Relaxed structures from a DFT study of Te on Si's site at the intrinsic stacking fault on (111) in SiC (F-43m)

They can include metastable forms, forms that only their symmetry keeps from distorting, and reference structures, such as a clean host or a free molecule. Many lattices were held, and may come from another functional. Learned potentials proposed many of the starting structures, and made any amorphous part.

A periodic cell with the fault and a point defect at one site (132 C, 131 Si and 1 Te atoms), relaxed in r2SCAN:
264
Lattice="9.2362 -5.3325 0 0 10.6651 0 0 0 27.6685" pbc="T T T"
C 4.618 -2.666 1.876
C 7.698 -2.667 1.877
C 0.001 0 1.876
C 3.079 0 1.876
C 6.158 0 1.876
C 1.54 2.666 1.876
C 4.619 2.666 1.877
C 7.698 2.666 1.876
C 0.001 5.332 1.876
C 3.079 5.332 1.876
C 6.158 5.332 1.876
C 1.54 7.999 1.877
Si 6.158 -3.555 2.505
Si 1.54 -0.888 2.505
Si 4.618 -0.889 2.504
Si 7.697 -0.889 2.505
Si 0.001 1.777 2.505
Si 3.078 1.777 2.505
Si 6.158 1.777 2.505
Si 1.54 4.443 2.503
Si 4.619 4.444 2.505
Si 7.698 4.444 2.503
Si 0 7.11 2.505
Si 3.08 7.11 2.505
C 6.157 -3.555 4.39
C 1.54 -0.888 4.39
C 4.617 -0.888 4.388
C 7.697 -0.889 4.39
C 0.001 1.777 4.39
C 3.078 1.777 4.39
C 6.159 1.778 4.39
C 1.54 4.442 4.388
C 4.619 4.444 4.39
C 7.699 4.445 4.388
C 0.001 7.109 4.39
C 3.079 7.109 4.39
Si 7.698 -4.443 5.016
Si 3.078 -1.778 5.016
Si 6.156 -1.776 5.015
Si 1.54 0.889 5.021
Si 4.618 0.89 5.016
Si 7.697 0.889 5.018
Si 0 3.554 5.016
Si 3.08 3.554 5.016
Si 6.16 3.556 5.015
Si 1.54 6.219 5.015
Si 4.619 6.221 5.018
Si 0.002 8.887 5.016
C 7.697 -4.441 6.901
C 6.152 -1.774 6.898
C 9.234 -1.779 6.901
C 1.54 0.889 6.912
C 4.618 0.892 6.901
C 7.697 0.889 6.905
C 3.082 3.553 6.901
C 6.164 3.559 6.898
C 1.54 6.214 6.898
C 4.618 6.221 6.905
C 0.003 8.886 6.901
C 3.076 8.886 6.901
Si 4.616 -2.664 7.529
Si 7.689 -2.662 7.52
Si 3.085 -0.004 7.531
Si 6.154 0.001 7.529
Si 1.54 2.673 7.531
Si 4.627 2.671 7.52
Si 7.701 2.669 7.529
Si 0.001 5.329 7.529
Si 3.078 5.328 7.529
Si 6.162 5.334 7.529
Si 9.231 5.329 7.531
Si 1.54 7.989 7.521
C 7.682 -2.657 9.4
C 3.092 -0.007 9.422
C 6.156 0.004 9.417
C 9.234 -0.004 9.417
C 1.54 2.681 9.422
C 4.634 2.675 9.4
C 7.702 2.666 9.417
C 3.082 5.329 9.417
C 6.16 5.337 9.417
C 9.224 5.325 9.422
C 1.54 7.981 9.4
C 4.614 7.999 9.417
Si 9.226 -3.548 10.017
Si 4.623 -0.892 10.039
Si 7.691 -0.883 10.037
Si 3.09 1.784 10.017
Si 6.166 1.781 10.037
Si 9.235 1.769 10.037
Si 1.54 4.449 10.039
Si 4.625 4.45 10.037
Si 7.692 4.441 10.039
Si 3.081 7.101 10.037
Si 6.149 7.113 10.037
Si 1.54 9.764 10.017
C 8.992 -3.412 11.919
C 4.61 -0.884 11.938
C 7.668 -0.861 11.926
C 9.227 1.739 11.926
C 6.195 1.789 11.927
C 3.323 1.918 11.918
C 1.54 4.434 11.938
C 7.707 4.449 11.938
C 4.647 4.471 11.927
C 3.089 7.071 11.927
C 6.12 7.122 11.926
C 1.541 9.493 11.919
Te 1.539 0.888 12.222
Si 6.155 -1.775 12.563
Si 9.191 -1.707 12.585
Si 4.701 0.893 12.585
Si 7.697 0.889 12.557
Si 9.199 3.481 12.585
Si 3.124 3.625 12.585
Si 6.161 3.557 12.564
Si 1.54 6.218 12.564
Si 4.619 6.221 12.557
Si 7.614 6.226 12.585
Si 3.118 8.813 12.585
C 6.16 -1.779 14.459
C 9.234 -1.766 14.465
C 1.539 0.889 14.474
C 4.629 0.885 14.465
C 7.697 0.889 14.457
C 9.228 3.547 14.465
C 3.081 3.566 14.465
C 6.156 3.554 14.459
C 1.54 6.224 14.459
C 4.618 6.221 14.457
C 7.686 6.218 14.465
C 3.088 8.88 14.465
Si 9.224 -3.548 15.082
Si 4.624 -0.892 15.097
Si 7.692 -0.884 15.096
Si 3.091 1.784 15.082
Si 6.164 1.78 15.096
Si 9.235 1.771 15.097
Si 4.624 4.448 15.096
Si 7.692 4.441 15.097
Si 1.54 4.45 15.097
Si 3.081 7.103 15.097
Si 6.151 7.112 15.096
Si 1.54 9.762 15.082
C 6.156 -3.554 16.985
C 4.619 -0.889 16.985
C 7.695 -0.888 16.985
C -0.001 1.778 16.975
C 3.081 1.778 16.975
C 6.16 1.779 16.985
C 1.54 4.444 16.985
C 4.621 4.445 16.985
C 7.697 4.443 16.985
C 0.001 7.107 16.985
C 3.079 7.108 16.985
C 1.54 9.775 16.975
Si 7.696 -4.443 17.608
Si 3.079 -1.779 17.608
Si 6.158 -1.777 17.613
Si 1.54 0.889 17.601
Si 4.62 0.889 17.608
Si 7.698 0.889 17.613
Si 0 3.556 17.608
Si 3.08 3.556 17.608
Si 6.159 3.555 17.613
Si 1.54 6.221 17.613
Si 4.619 6.221 17.613
Si 0.001 8.886 17.608
C 7.698 -4.443 19.492
C 3.079 -1.778 19.492
C 6.158 -1.778 19.495
C 1.54 0.889 19.487
C 4.618 0.889 19.492
C 7.697 0.889 19.495
C 0 3.554 19.492
C 3.08 3.554 19.492
C 6.158 3.555 19.495
C 1.54 6.221 19.495
C 4.619 6.221 19.495
C 0.001 8.888 19.492
Si 4.618 -2.666 20.123
Si 7.698 -2.666 20.122
Si 0.001 0 20.12
Si 3.079 0 20.12
Si 6.158 0 20.123
Si 1.54 2.666 20.12
Si 4.619 2.666 20.122
Si 7.698 2.667 20.123
Si 0.001 5.332 20.123
Si 3.079 5.332 20.123
Si 6.159 5.333 20.123
Si 1.54 7.999 20.122
C 4.618 -2.666 22.007
C 7.697 -2.666 22.007
C 0.001 0 22.005
C 3.079 0 22.005
C 6.158 0 22.007
C 1.54 2.666 22.005
C 4.619 2.666 22.007
C 7.698 2.666 22.007
C 0.001 5.332 22.007
C 3.079 5.332 22.007
C 6.159 5.333 22.007
C 1.54 7.999 22.007
Si 6.158 -3.555 22.635
Si 1.54 -0.889 22.634
Si 4.618 -0.889 22.634
Si 7.697 -0.889 22.635
Si 0.001 1.777 22.634
Si 3.079 1.777 22.634
Si 6.158 1.778 22.635
Si 1.54 4.443 22.635
Si 4.619 4.444 22.635
Si 7.698 4.444 22.635
Si 0.001 7.11 22.635
Si 3.079 7.11 22.635
C 6.158 -3.555 24.519
C 1.54 -0.889 24.518
C 4.618 -0.889 24.519
C 7.697 -0.889 24.519
C 0.001 1.777 24.518
C 3.079 1.777 24.518
C 6.158 1.778 24.519
C 1.54 4.443 24.519
C 4.619 4.444 24.519
C 7.698 4.444 24.519
C 0.001 7.11 24.519
C 3.079 7.11 24.519
Si 7.698 -4.444 25.147
Si 3.079 -1.778 25.147
Si 6.158 -1.778 25.147
Si 1.54 0.889 25.147
Si 4.619 0.889 25.147
Si 7.697 0.889 25.147
Si 0 3.555 25.147
Si 3.079 3.555 25.147
Si 6.158 3.555 25.147
Si 1.54 6.221 25.147
Si 4.619 6.221 25.147
Si 0.001 8.888 25.147
C 7.697 -4.444 27.032
C 3.079 -1.778 27.032
C 6.158 -1.778 27.032
C 1.54 0.889 27.032
C 4.619 0.889 27.032
C 7.697 0.889 27.032
C 0 3.555 27.032
C 3.079 3.555 27.032
C 6.158 3.555 27.032
C 1.54 6.221 27.032
C 4.619 6.221 27.032
C 0.001 8.887 27.032
Si 4.619 -2.666 27.66
Si 7.697 -2.666 27.66
Si 0.001 0 27.66
Si 3.079 0 27.66
Si 6.158 0 27.66
Si 1.54 2.666 27.66
Si 4.619 2.666 27.66
Si 7.697 2.666 27.66
Si 0 5.332 27.66
Si 3.079 5.332 27.66
Si 6.158 5.333 27.66
Si 1.54 7.999 27.661

A periodic cell with the fault and a point defect at one site (132 C, 131 Si and 1 Te atoms), relaxed in r2SCAN:
264
Lattice="9.2362 -5.3325 0 0 10.6651 0 0 0 27.6685" pbc="T T T"
C 7.694 -2.669 1.873
C 3.075 -0.002 1.872
C 6.155 -0.002 1.873
C 9.234 -0.003 1.873
C 1.536 2.663 1.872
C 4.616 2.664 1.874
C 7.694 2.664 1.873
C 3.076 5.33 1.873
C 6.155 5.33 1.873
C 9.233 5.33 1.873
C 1.537 7.996 1.873
C 4.615 7.997 1.873
Si 9.233 -3.558 2.499
Si 4.613 -0.89 2.497
Si 7.694 -0.891 2.499
Si 3.076 1.775 2.498
Si 6.155 1.776 2.5
Si 9.233 1.774 2.499
Si 1.536 4.439 2.497
Si 4.616 4.442 2.5
Si 7.693 4.441 2.499
Si 3.076 7.107 2.499
Si 6.154 7.108 2.499
Si 1.536 9.773 2.499
C 9.23 -3.559 4.382
C 4.609 -0.89 4.378
C 7.69 -0.892 4.382
C 3.073 1.774 4.382
C 6.153 1.775 4.384
C 9.231 1.773 4.383
C 1.534 4.436 4.378
C 4.614 4.441 4.384
C 7.69 4.439 4.383
C 3.073 7.105 4.382
C 6.151 7.107 4.383
C 1.533 9.772 4.382
Si 6.147 -1.777 5.003
Si 9.229 -1.782 5.006
Si 1.532 0.884 5.006
Si 4.613 0.886 5.006
Si 7.691 0.884 5.011
Si 3.074 3.552 5.007
Si 6.151 3.551 5.012
Si 9.229 3.551 5.008
Si 1.534 6.211 5.003
Si 4.612 6.218 5.011
Si 7.69 6.216 5.008
Si 3.072 8.883 5.006
C 6.137 -1.775 6.882
C 9.224 -1.785 6.89
C 1.532 0.884 6.89
C 4.611 0.886 6.891
C 7.689 0.883 6.897
C 3.073 3.55 6.891
C 9.226 3.549 6.891
C 6.15 3.55 6.9
C 1.532 6.202 6.882
C 4.61 6.217 6.897
C 7.686 6.215 6.891
C 3.067 8.88 6.89
Si 7.669 -2.666 7.497
Si 3.074 -0.003 7.509
Si 6.147 -0.003 7.519
Si 9.227 -0.009 7.52
Si 1.535 2.663 7.509
Si 4.609 2.66 7.522
Si 7.69 2.659 7.525
Si 3.071 5.324 7.52
Si 6.148 5.33 7.525
Si 9.227 5.327 7.512
Si 1.526 7.975 7.497
Si 4.606 7.995 7.52
C 7.651 -2.659 9.368
C 3.077 -0.007 9.394
C 6.144 0 9.409
C 9.224 -0.014 9.41
C 1.533 2.668 9.394
C 4.605 2.659 9.413
C 7.687 2.66 9.412
C 3.072 5.321 9.409
C 6.147 5.327 9.412
C 9.235 5.332 9.409
C 1.523 7.956 9.368
C 4.6 7.995 9.41
Si 9.2 -3.514 9.952
Si 4.608 -0.895 10.037
Si 7.68 -0.891 10.033
Si 3.06 1.767 10.018
Si 6.146 1.776 10.04
Si 9.223 1.763 10.03
Si 1.529 4.438 10.037
Si 4.611 4.435 10.04
Si 7.687 4.438 10.032
Si 3.068 7.097 10.033
Si 6.138 7.106 10.03
Si 1.556 9.724 9.952
C 9.058 -3.355 11.78
C 1.623 9.522 11.78
C 4.624 -0.892 11.931
C 7.661 -0.853 11.928
C 3.083 1.78 11.922
C 6.142 1.783 11.931
C 9.223 1.759 11.926
C 4.615 4.427 11.931
C 7.697 4.444 11.913
C 1.54 4.45 11.931
C 3.092 7.061 11.928
C 6.135 7.108 11.926
Si 9.205 -1.692 12.544
Si 3.137 8.817 12.544
Si 6.156 -1.777 12.562
Te 1.263 0.729 12.647
Si 4.618 0.88 12.574
Si 7.678 0.902 12.56
Si 9.232 3.541 12.554
Si 3.071 3.56 12.574
Si 6.157 3.554 12.553
Si 1.539 6.22 12.562
Si 4.62 6.198 12.56
Si 7.683 6.225 12.554
C 7.717 -4.424 14.457
C 3.09 -1.774 14.452
C 6.165 -1.77 14.459
C 4.629 0.896 14.469
C 7.706 0.898 14.456
C 0.009 3.564 14.451
C 3.09 3.561 14.469
C 6.172 3.563 14.454
C 1.55 6.225 14.459
C 4.631 6.225 14.456
C 0.027 8.895 14.457
C 1.595 0.921 14.713
Si 6.166 -3.546 15.093
Si 4.629 -0.884 15.097
Si 7.703 -0.878 15.091
Si 6.175 1.786 15.092
Si 1.549 4.451 15.097
Si 4.635 4.454 15.092
Si 7.715 4.455 15.084
Si 0.012 7.113 15.093
Si 3.091 7.11 15.091
Si 9.223 -3.52 15.16
Si 3.143 1.815 15.163
Si 1.562 9.747 15.16
C 6.167 -3.547 16.987
C 1.555 -0.896 17.027
C 4.627 -0.881 16.991
C 7.707 -0.881 16.985
C 0.002 1.794 17.027
C 3.115 1.798 17.036
C 6.173 1.785 16.986
C 1.551 4.448 16.991
C 4.633 4.453 16.986
C 7.713 4.453 16.982
C 0.012 7.115 16.987
C 3.091 7.115 16.985
Si 7.7 -4.439 17.626
Si 3.098 -1.779 17.631
Si 6.168 -1.771 17.615
Si 1.558 0.899 17.629
Si 4.643 0.896 17.634
Si 7.709 0.895 17.614
Si 0.008 3.572 17.63
Si 3.097 3.573 17.634
Si 6.171 3.563 17.612
Si 1.551 6.227 17.615
Si 4.63 6.228 17.614
Si 0.006 8.887 17.626
C 7.703 -4.441 19.506
C 3.092 -1.775 19.509
C 6.168 -1.773 19.5
C 1.55 0.895 19.509
C 4.634 0.891 19.512
C 7.706 0.894 19.5
C 0.009 3.565 19.509
C 3.088 3.567 19.512
C 6.167 3.56 19.498
C 1.549 6.228 19.5
C 4.627 6.227 19.5
C 0.006 8.891 19.506
Si 4.63 -2.663 20.132
Si 7.705 -2.662 20.131
Si 0.008 0.004 20.132
Si 3.09 0.004 20.134
Si 6.17 0.002 20.133
Si 1.549 2.674 20.134
Si 4.628 2.672 20.131
Si 7.703 2.67 20.13
Si 0.009 5.341 20.132
Si 3.087 5.342 20.133
Si 6.164 5.336 20.13
Si 1.548 8.003 20.131
C 4.626 -2.664 22.015
C 7.703 -2.664 22.014
C 0.006 0.003 22.015
C 3.086 0.003 22.016
C 6.166 0.002 22.016
C 1.546 2.67 22.016
C 4.625 2.67 22.014
C 7.702 2.669 22.014
C 0.007 5.337 22.015
C 3.085 5.338 22.016
C 6.163 5.335 22.014
C 1.545 8.002 22.014
Si 6.164 -3.553 22.641
Si 1.545 -0.886 22.641
Si 4.625 -0.887 22.641
Si 7.704 -0.886 22.642
Si 0.006 1.78 22.641
Si 3.085 1.781 22.641
Si 6.163 1.78 22.641
Si 1.545 4.448 22.641
Si 4.624 4.447 22.641
Si 7.702 4.446 22.64
Si 0.005 7.114 22.641
Si 3.085 7.114 22.642
C 6.162 -3.554 24.523
C 1.543 -0.887 24.523
C 4.623 -0.887 24.524
C 7.702 -0.888 24.524
C 0.004 1.779 24.523
C 3.083 1.779 24.524
C 6.161 1.779 24.524
C 1.543 4.446 24.524
C 4.622 4.445 24.524
C 7.701 4.445 24.523
C 0.004 7.112 24.524
C 3.083 7.112 24.524
Si 7.7 -4.443 25.15
Si 6.161 -1.777 25.15
Si 1.543 0.89 25.149
Si 7.7 0.89 25.15
Si 3.082 3.556 25.15
Si 6.161 3.556 25.15
Si 1.543 6.223 25.15
Si 4.621 6.223 25.15
Si 0.003 8.889 25.15
Si 3.082 -1.776 25.15
Si 4.622 0.89 25.15
Si 0.004 3.556 25.15
C 7.697 -4.445 27.033
C 3.079 -1.778 27.033
C 6.158 -1.778 27.033
C 1.539 0.888 27.032
C 4.619 0.888 27.033
C 7.697 0.888 27.033
C 0.001 3.554 27.033
C 3.079 3.554 27.033
C 6.158 3.554 27.033
C 1.54 6.221 27.033
C 4.619 6.221 27.033
C 0 8.887 27.033
Si 4.618 -2.667 27.659
Si 7.697 -2.667 27.659
Si 3.078 0 27.658
Si 6.157 -0.001 27.659
Si 1.54 2.665 27.658
Si 4.618 2.665 27.659
Si 7.697 2.665 27.659
Si 0 5.332 27.659
Si 3.079 5.332 27.659
Si 6.157 5.332 27.659
Si 1.539 7.998 27.659
Si 0 10.664 27.659

A periodic cell with the fault and a point defect at one site (132 C, 131 Si and 1 Te atoms), relaxed in r2SCAN:
264
Lattice="9.2362 -5.3325 0 0 10.6651 0 0 0 27.6685" pbc="T T T"
C 7.695 -2.669 1.875
C 3.077 -0.003 1.874
C 6.155 -0.003 1.875
C 9.234 -0.003 1.875
C 1.537 2.663 1.874
C 4.616 2.663 1.875
C 7.695 2.663 1.875
C 3.077 5.329 1.875
C 6.156 5.329 1.875
C 9.234 5.33 1.874
C 1.537 7.996 1.875
C 4.616 7.996 1.875
Si 9.234 -3.559 2.501
Si 4.616 -0.891 2.5
Si 7.694 -0.892 2.501
Si 3.077 1.774 2.501
Si 6.156 1.774 2.502
Si 9.234 1.774 2.502
Si 1.538 4.441 2.5
Si 4.616 4.441 2.502
Si 7.696 4.441 2.5
Si 3.077 7.107 2.501
Si 6.155 7.107 2.502
Si 1.537 9.773 2.5
C 9.234 -3.558 4.386
C 4.615 -0.891 4.385
C 7.694 -0.891 4.387
C 3.077 1.775 4.386
C 6.156 1.775 4.387
C 9.234 1.774 4.386
C 1.538 4.44 4.385
C 4.616 4.441 4.387
C 7.696 4.442 4.385
C 3.077 7.107 4.387
C 6.155 7.107 4.386
C 1.537 9.774 4.386
Si 6.154 -1.78 5.007
Si 9.234 -1.78 5.008
Si 1.538 0.886 5.008
Si 4.616 0.887 5.008
Si 7.696 0.886 5.011
Si 3.077 3.552 5.008
Si 6.158 3.554 5.008
Si 9.234 3.551 5.007
Si 1.537 6.217 5.007
Si 4.617 6.219 5.011
Si 7.694 6.219 5.007
Si 3.077 8.885 5.008
C 6.151 -1.777 6.895
C 9.234 -1.78 6.897
C 1.538 0.887 6.899
C 4.617 0.889 6.899
C 7.696 0.887 6.901
C 3.08 3.552 6.899
C 6.162 3.556 6.896
C 1.538 6.213 6.895
C 4.617 6.22 6.901
C 7.695 6.221 6.897
C 0 8.884 6.897
C 3.076 8.885 6.898
Si 7.689 -2.663 7.505
Si 3.08 -0.003 7.509
Si 6.156 0 7.519
Si 9.235 -0.004 7.517
Si 1.538 2.667 7.509
Si 4.626 2.67 7.507
Si 7.697 2.665 7.517
Si 3.079 5.33 7.519
Si 6.158 5.332 7.517
Si 9.233 5.329 7.508
Si 1.54 7.989 7.505
Si 4.615 7.998 7.517
C 7.681 -2.657 9.397
C 3.081 -0.001 9.415
C 6.156 0.002 9.413
C 1.541 2.667 9.415
C 4.637 2.676 9.4
C 7.703 2.666 9.412
C 0 5.327 9.413
C 3.081 5.328 9.413
C 6.162 5.336 9.412
C 9.234 5.33 9.411
C 1.54 7.979 9.398
C 4.615 8 9.413
Si 9.215 -3.545 9.961
Si 4.625 -0.891 10.027
Si 7.693 -0.882 10.023
Si 3.104 1.791 9.966
Si 6.169 1.777 10.025
Si 9.235 1.769 10.026
Si 1.543 4.449 10.027
Si 7.695 4.441 10.026
Si 4.625 4.452 10.025
Si 3.084 7.102 10.023
Si 6.151 7.111 10.025
Si 1.538 9.751 9.962
C 6.141 -3.545 11.924
C 9.092 -3.478 11.872
C 4.617 -0.884 11.93
C 7.684 -0.878 11.923
C 6.185 1.786 11.924
C 3.238 1.868 11.877
C 1.544 4.439 11.93
C 7.703 4.446 11.929
C 4.64 4.461 11.924
C 0.002 7.089 11.924
C 3.083 7.092 11.923
C 1.535 9.611 11.872
Te 1.55 0.894 12.514
Si 6.16 -1.776 12.558
Si 9.216 -1.714 12.567
Si 4.695 0.881 12.568
Si 7.703 0.888 12.554
Si 9.195 3.501 12.566
Si 3.112 3.623 12.568
Si 6.163 3.557 12.559
Si 1.543 6.221 12.558
Si 4.622 6.225 12.554
Si 7.631 6.211 12.566
Si 3.124 8.836 12.567
C 7.703 -4.441 14.456
C 3.086 -1.776 14.457
C 6.164 -1.774 14.456
C 4.629 0.892 14.458
C 7.705 0.891 14.454
C 0.007 3.558 14.457
C 3.089 3.561 14.458
C 6.166 3.558 14.456
C 1.547 6.222 14.456
C 4.625 6.225 14.454
C 0.007 8.889 14.456
C 1.551 0.894 14.59
Si 6.157 -3.549 15.095
Si 9.201 -3.527 15.131
Si 4.629 -0.888 15.098
Si 7.697 -0.881 15.095
Si 3.132 1.807 15.132
Si 6.174 1.784 15.096
Si 7.701 4.444 15.098
Si 1.547 4.45 15.098
Si 4.633 4.453 15.096
Si 0.007 7.104 15.094
Si 3.087 7.104 15.095
Si 1.547 9.73 15.131
C 6.163 -3.553 16.982
C 1.545 -0.893 16.999
C 4.623 -0.886 16.985
C 7.703 -0.886 16.983
C 0.001 1.782 16.999
C 3.091 1.783 17
C 6.165 1.78 16.983
C 1.546 4.445 16.985
C 4.625 4.447 16.983
C 7.704 4.446 16.984
C 0.006 7.111 16.982
C 3.085 7.111 16.982
Si 3.09 -1.781 17.624
Si 6.164 -1.776 17.617
Si 1.546 0.89 17.625
Si 4.632 0.888 17.624
Si 7.703 0.89 17.617
Si 0.004 3.564 17.624
Si 3.087 3.564 17.624
Si 6.163 3.556 17.618
Si 1.545 6.224 17.617
Si 4.624 6.223 17.617
Si 7.695 6.22 17.624
Si 0 8.884 17.624
C 7.699 -4.445 19.498
C 3.083 -1.778 19.498
C 6.161 -1.778 19.495
C 1.543 0.889 19.498
C 4.623 0.888 19.499
C 7.7 0.889 19.495
C 0.003 3.556 19.498
C 3.082 3.557 19.499
C 6.16 3.555 19.496
C 1.542 6.222 19.495
C 4.621 6.221 19.495
C 0.002 8.887 19.498
Si 4.622 -2.667 20.131
Si 7.699 -2.666 20.131
Si 0.002 -0.001 20.131
Si 3.083 -0.001 20.131
Si 6.162 -0.001 20.131
Si 1.542 2.668 20.131
Si 4.622 2.667 20.131
Si 7.698 2.665 20.131
Si 0.003 5.334 20.131
Si 3.082 5.334 20.131
Si 6.159 5.332 20.131
Si 1.542 7.998 20.131
C 4.62 -2.667 22.009
C 7.698 -2.667 22.009
C 0.002 -0.001 22.009
C 3.08 -0.001 22.009
C 6.16 -0.001 22.009
C 1.541 2.665 22.009
C 4.62 2.665 22.009
C 7.698 2.665 22.009
C 0.002 5.332 22.009
C 3.081 5.332 22.009
C 6.159 5.331 22.009
C 1.541 7.998 22.009
Si 6.159 -3.556 22.642
Si 1.541 -0.89 22.641
Si 4.62 -0.89 22.641
Si 7.698 -0.89 22.641
Si 0.001 1.776 22.641
Si 3.08 1.777 22.641
Si 6.159 1.776 22.641
Si 1.541 4.443 22.641
Si 4.619 4.443 22.642
Si 7.698 4.443 22.641
Si 0.001 7.109 22.642
Si 3.08 7.109 22.641
C 4.618 -0.891 24.52
C 7.697 -0.891 24.52
C 0 1.775 24.52
C 3.079 1.775 24.52
C 6.158 1.775 24.52
C 1.539 4.442 24.52
C 4.618 4.442 24.521
C 7.697 4.442 24.52
C 0 7.108 24.521
C 3.079 7.108 24.52
C 6.158 7.108 24.52
C 1.539 9.774 24.52
Si 6.157 -1.78 25.151
Si 1.539 0.887 25.151
Si 4.618 0.887 25.151
Si 7.697 0.887 25.151
Si 0 3.553 25.151
Si 3.079 3.553 25.151
Si 6.157 3.553 25.151
Si 1.539 6.219 25.151
Si 4.618 6.219 25.151
Si 7.696 6.219 25.151
Si 0 8.885 25.151
Si 3.079 8.885 25.151
C 6.156 -1.78 27.032
C 9.235 -1.78 27.032
C 1.538 0.886 27.032
C 4.617 0.886 27.032
C 7.696 0.886 27.032
C 3.078 3.552 27.032
C 6.156 3.552 27.032
C 9.235 3.552 27.032
C 1.538 6.219 27.032
C 4.617 6.219 27.032
C 7.696 6.219 27.032
C 3.077 8.885 27.032
Si 7.696 -2.669 27.661
Si 3.077 -0.003 27.66
Si 6.156 -0.003 27.661
Si 9.235 -0.003 27.661
Si 1.538 2.664 27.661
Si 4.617 2.664 27.661
Si 7.695 2.664 27.661
Si 3.078 5.33 27.661
Si 6.156 5.33 27.661
Si 9.235 5.33 27.661
Si 1.538 7.996 27.661
Si 4.617 7.996 27.661
